Relaxed surfaces of SrCu4Sn2 (I4/mcm)

Miller indices refer to the conventional cell with roughly a = 8.2 Å, c = 7.8 Å. A slab's termination, or an adsorbate's site, needn't be the most stable one. Unless it was free, the lattice is the bulk crystal's, which may come from another functional.

A (310) slab with F added as an adsorbate (Cu32FSn16Sr8), relaxed in r2SCAN with the first 28 atoms held:
57
Lattice="7.7371 0 0 -3.8685 12.9372 0 0 0 24.3701" pbc="T T F"
Sn 0 8.01 6.481
Cu 2.607 7.841 6.699
Cu 5.13 7.841 6.699
Sn 0 12.483 6.787
Sn 3.869 5.475 7.002
Sr 1.986 2.515 7.145
Sr 5.751 2.515 7.145
Cu -1.284 5.846 7.28
Cu 1.284 5.846 7.28
Cu -2.584 12.266 7.306
Cu 2.584 12.266 7.306
Sn 3.869 9.998 7.378
Cu -1.23 10.123 7.518
Cu 1.23 10.123 7.518
Sn 0 4.606 9.115
Cu 2.645 0.17 9.221
Cu 5.093 0.17 9.221
Sn 0 0.514 9.286
Cu 2.652 4.668 9.35
Cu 5.086 4.668 9.35
Sr -1.949 7.781 9.649
Sr 1.949 7.781 9.649
Cu -2.632 10.95 9.7
Cu 2.632 10.95 9.7
Sn 0 10.805 9.97
Sn 3.869 2.323 10.169
Cu 1.27 2.615 10.391
Cu 6.467 2.615 10.391
Cu -1.275 5.18 11.499
Cu 1.274 5.182 11.501
Sn 3.868 5.42 11.715
Sn 3.866 9.86 11.92
Cu -1.253 9.764 12.134
Cu 1.25 9.764 12.134
Sr -1.92 12.926 12.199
Sr 1.918 12.926 12.198
Cu 2.643 3.128 12.54
Cu 5.09 3.123 12.543
Sn -0.001 7.291 12.549
Cu 2.632 7.537 12.649
Cu 5.099 7.54 12.646
Sn 0 3.169 12.705
Cu -2.641 10.64 14.336
Cu 2.635 10.64 14.337
Sn -0.003 10.727 14.446
Cu 1.289 1.903 14.514
Cu 6.442 1.903 14.511
Cu -1.308 8.499 14.493
Cu 1.301 8.498 14.494
Sn 3.865 2.298 14.85
Sr 1.89 5.261 14.946
Sr 5.842 5.258 14.939
Sn 3.866 8.29 15.027
Cu -1.263 12.871 15.149
Cu 1.256 12.872 15.149
Sn 3.864 12.727 15.409
F -0.004 5.214 16.157
